Relaxed structures: In0.25Ga0.75As0.4375P0.5625/AlAs0.375P0.625 on GaAs(001)

Each layer is strained to the substrate's lattice, and an alloy is one quasirandom cell.

A superlattice of the two layers (Al24As22Ga18In6P26), relaxed in r2SCAN:
96
Lattice="7.9917 0 0 0 7.9917 0 0 0 33.1459" pbc="T T T"
Ga 7.985 7.917 0.606
Ga 3.956 4.047 0.734
Ga 0.025 4.086 0.682
Ga 4.001 7.957 0.688
As 1.962 7.895 2.035
As 6.027 7.894 2.043
P 1.976 4.117 2.055
As 6.002 4.098 2.083
In 1.925 2.043 3.498
Ga 1.971 5.971 3.536
In 6.065 1.982 3.564
Ga 6.008 6.014 3.572
P 3.992 6.065 4.847
P 7.983 5.98 4.926
As 3.974 1.908 5.047
P 0.021 2.014 5.139
Ga 0.031 7.939 6.317
Ga 7.98 4.049 6.37
In 4.022 4.084 6.419
Ga 3.959 7.882 6.365
P 1.885 4.104 7.748
P 1.976 7.865 7.665
P 6.117 4.008 7.837
As 6.014 7.966 7.754
In 1.944 1.97 9.098
Ga 1.923 6.003 9.103
Ga 6.064 2.029 9.17
Ga 6.069 5.956 9.161
P 0.019 6 10.505
As 3.977 5.978 10.455
As 4.07 2.013 10.595
P 7.925 1.995 10.633
Ga 0.038 4.052 11.884
Ga 4.007 7.939 11.905
Ga 7.981 7.941 11.864
Ga 3.948 4.051 11.952
P 1.975 4.1 13.278
As 6.008 4.113 13.271
As 1.985 7.898 13.275
As 6.007 7.872 13.286
In 1.956 2.043 14.741
In 6.032 2.001 14.747
Ga 1.988 5.957 14.765
Ga 6.001 5.985 14.806
P 3.997 5.978 16.122
P 7.989 5.985 16.137
As 3.998 2.001 16.319
P 7.985 2.003 16.316
Al 7.949 4.032 17.526
Al 7.958 7.953 17.514
Al 4.041 4.08 17.569
Al 4.032 7.894 17.551
As 1.986 4.037 18.905
P 6.009 4.037 18.907
As 1.987 7.948 18.903
P 6.007 7.948 18.89
Al 5.996 1.993 20.178
Al 1.998 1.996 20.253
Al 1.95 5.993 20.349
Al 6.041 5.997 20.27
As 4.015 1.998 21.633
As 7.975 1.997 21.632
As 4.014 5.995 21.664
P 7.973 5.994 21.666
Al 7.985 4.036 23.01
Al 7.986 7.951 23.011
Al 4.003 0.004 23.056
Al 4.003 3.993 23.056
P 1.983 4.008 24.348
P 6.009 4.008 24.347
P 1.983 7.982 24.347
P 6.01 7.982 24.345
Al 1.949 1.998 25.647
Al 6.042 1.998 25.627
Al 1.994 5.997 25.689
Al 5.999 5.996 25.669
As 4.01 1.997 26.99
P 7.977 1.998 26.993
P 4.011 5.999 26.993
P 7.978 5.998 27
Al 7.944 0.005 28.315
Al 4.042 4.041 28.343
Al 7.947 3.995 28.305
Al 4.044 7.951 28.355
As 1.985 0.001 29.689
P 6.007 0.001 29.71
As 1.987 4.001 29.678
P 6.006 4.002 29.686
Al 5.99 2.015 31.026
Al 6.041 5.985 31.02
Al 2.001 2.006 31.084
Al 1.948 5.992 31.079
As 4.004 5.987 32.397
P 7.979 5.98 32.391
As 4.004 2.016 32.483
As 7.981 2.022 32.464
